Relaxed point defects in BGaP2 (I-42d)

Each is one defect in a periodic cell, named by the atoms that it adds and removes. Nearby atoms may have rearranged, and its site needn't be the most stable one. Unless it was free, the lattice is the bulk crystal's, which may come from another functional.

B in place of one P atom (B17Ga16P31, charge -1, atomic moments summing to 0.6 μB), relaxed in r2SCAN+rVV10:
64
Lattice="-10.0605 0 0 0 -10.0605 0 -5.0303 -5.0303 9.715" pbc="T T T"
B -10.064 -5.042 0.01
B -5.039 -5.043 0.007
Ga -2.496 -2.503 -0.001
B -5.023 -0.006 0.005
B -9.988 -9.943 0.079
Ga -7.637 -7.705 0.159
B -9.233 -8.83 1.227
P -4.047 -8.792 1.214
P -6.022 -6.32 1.222
P -0.96 -6.315 1.215
P -9.081 -3.762 1.212
P -4.056 -3.765 1.219
P -6.023 -1.237 1.227
P -0.951 -1.23 1.209
Ga -7.663 -9.889 2.24
B -9.97 -7.648 2.318
Ga -2.507 -10.063 2.418
B -5.019 -7.547 2.448
Ga -7.549 -5.04 2.425
Ga -2.499 -5.044 2.413
B -10.057 -2.501 2.428
B -5.036 -2.506 2.433
P -8.789 -11.553 3.594
P -3.768 -11.598 3.64
P -11.307 -8.526 3.612
P -6.308 -8.53 3.625
P -8.805 -6.601 3.608
P -11.32 -3.489 3.639
P -6.3 -3.487 3.642
P -3.758 -6.571 3.652
B -7.551 -12.548 4.842
Ga -10.059 -10.056 4.83
Ga -5.038 -10.051 4.834
Ga -10.048 -5.049 4.823
Ga -5.025 -5.024 4.848
B -12.557 -7.56 4.866
B -7.537 -7.54 4.853
B -12.571 -2.518 4.862
P -11.593 -11.311 6.072
P -6.564 -11.304 6.069
P -8.521 -8.806 6.063
P -3.493 -8.823 6.087
P -11.589 -6.282 6.071
P -6.565 -6.275 6.068
P -8.531 -3.77 6.058
P -3.487 -3.775 6.077
Ga -10.078 -12.583 7.291
Ga -5.042 -12.583 7.289
B -12.572 -10.094 7.318
B -7.544 -10.059 7.288
Ga -10.061 -7.555 7.281
Ga -5.022 -7.526 7.294
B -12.567 -5.041 7.298
B -7.536 -5.021 7.291
P -11.329 -14.118 8.522
P -6.276 -14.116 8.515
P -8.816 -11.043 8.5
P -11.322 -9.089 8.509
P -6.28 -9.084 8.497
P -13.85 -5.977 8.522
P -8.807 -6.009 8.495
P -13.844 -11.094 8.556
Ga -7.533 -12.572 9.705
Ga -12.574 -7.524 9.709

B in place of one P atom (B33Ga32P63, charge -2), relaxed in r2SCAN+rVV10:
128
Lattice="0 -10.0605 -9.715 -10.0605 0 -9.715 10.0605 0 -9.715" pbc="T T T"
P -1.242 -8.516 -25.528
B -2.508 -7.56 -24.289
P -3.498 -8.807 -23.071
P 1.538 -8.813 -23.086
P -1.538 -6.284 -23.082
Ga 0.002 -7.549 -21.877
B -2.511 -5.031 -21.855
B 2.515 -5.025 -21.851
B -7.541 -10.059 -21.834
Ga -5.051 -7.56 -21.844
P -6.313 -9.058 -20.613
P -1.253 -9.082 -20.646
P 3.78 -9.084 -20.645
P -3.781 -6.008 -20.649
P 1.248 -6.007 -20.644
P -1.251 -4.047 -20.647
Ga -2.524 -7.547 -19.435
Ga 2.516 -7.544 -19.439
B -5.039 -5.045 -19.419
B -0.002 -5.027 -19.42
B 5.029 -5.025 -19.421
Ga -2.492 -2.5 -19.415
B -9.981 -9.95 -19.312
Ga -7.74 -7.699 -19.266
P -6.035 -6.334 -18.252
B -9.187 -8.793 -18.225
P -4.064 -8.795 -18.214
P 0.977 -8.796 -18.215
P 6.018 -8.798 -18.215
P -0.982 -6.292 -18.216
P 4.052 -6.293 -18.215
P -4.056 -3.77 -18.221
P 0.973 -3.756 -18.216
P -0.948 -1.241 -18.215
Ga -7.741 -9.896 -17.182
B -9.966 -7.668 -17.1
Ga -2.523 -10.059 -17.012
B -5.046 -7.539 -16.994
B -0.001 -7.543 -16.992
B 5.035 -7.548 -16.996
Ga -7.538 -5.066 -17.015
Ga -2.522 -5.028 -17
Ga 2.511 -5.02 -17.011
B -5.03 -2.521 -16.991
B -0.002 -2.506 -16.982
Ga -2.491 -0.001 -17.004
P -6.323 -8.537 -15.818
P -1.267 -8.523 -15.784
P 3.767 -8.524 -15.786
P -8.801 -6.608 -15.819
P -3.773 -6.571 -15.789
P 1.264 -6.565 -15.786
P 6.304 -6.569 -15.795
P -6.302 -3.5 -15.791
P -1.265 -3.493 -15.784
P 3.764 -3.486 -15.788
P -3.765 -1.538 -15.79
P 1.289 -1.521 -15.817
Ga 0.002 -10.057 -14.571
Ga -5.053 -10.045 -14.609
B -7.538 -7.545 -14.576
B -2.519 -7.543 -14.56
B 2.513 -7.548 -14.56
Ga -10.044 -5.059 -14.611
Ga -5.034 -5.032 -14.579
Ga -0.004 -5.029 -14.571
Ga 5.031 -5.034 -14.59
B -7.545 -2.519 -14.561
B -2.518 -2.518 -14.56
B 2.505 -2.508 -14.573
B 7.549 -2.516 -14.567
Ga -5.029 -0.006 -14.575
Ga 0.004 -0.007 -14.616
P -3.499 -8.814 -13.362
P -6.572 -6.282 -13.358
P 3.494 -6.281 -13.356
P -8.534 -3.781 -13.36
P -3.497 -3.78 -13.354
P 1.542 -3.78 -13.359
P 6.569 -3.78 -13.362
P 3.492 -1.25 -13.364
P -6.573 -1.248 -13.351
P -1.535 -1.247 -13.361
P 1.536 -8.807 -13.347
P -1.533 -6.287 -13.349
Ga -5.028 -7.541 -12.152
Ga -0.004 -2.52 -12.156
B -2.509 -10.05 -12.13
Ga 0.005 -7.543 -12.112
B -2.515 -5.031 -12.132
B 2.511 -5.036 -12.131
Ga -10.044 -2.488 -12.128
Ga -5.034 -2.512 -12.144
Ga 5.031 -2.511 -12.149
B -2.52 -0.003 -12.137
B 2.515 0.001 -12.141
P -1.231 -9.095 -10.906
P -3.778 -6.011 -10.921
P 1.284 -6.028 -10.905
P -1.247 -4.055 -10.926
P 3.782 -4.057 -10.932
P -6.29 -4.044 -10.921
P -3.789 -0.971 -10.921
P 1.251 -0.981 -10.931
P 6.288 -0.978 -10.926
P -8.822 -0.94 -10.897
Ga -2.487 -7.548 -9.724
B 0.005 -5.046 -9.717
Ga -7.543 -2.48 -9.713
Ga -2.523 -2.519 -9.727
Ga 2.512 -2.525 -9.72
B -5.052 -0.001 -9.703
B -0.002 -0.002 -9.708
B 5.034 -0.001 -9.704
P -0.938 -6.329 -8.501
P -4.059 -3.759 -8.493
P 0.979 -3.779 -8.499
P -0.98 -1.268 -8.502
P 4.053 -1.267 -8.501
P -6.044 -1.223 -8.463
Ga -2.489 -5.049 -7.331
B -5.043 -2.498 -7.285
B 0.003 -2.521 -7.281
Ga 2.516 -0.002 -7.291
P -1.265 -3.5 -6.075
P -3.769 -1.537 -6.071
P 1.263 -1.539 -6.071
P -1.539 -1.25 -3.639
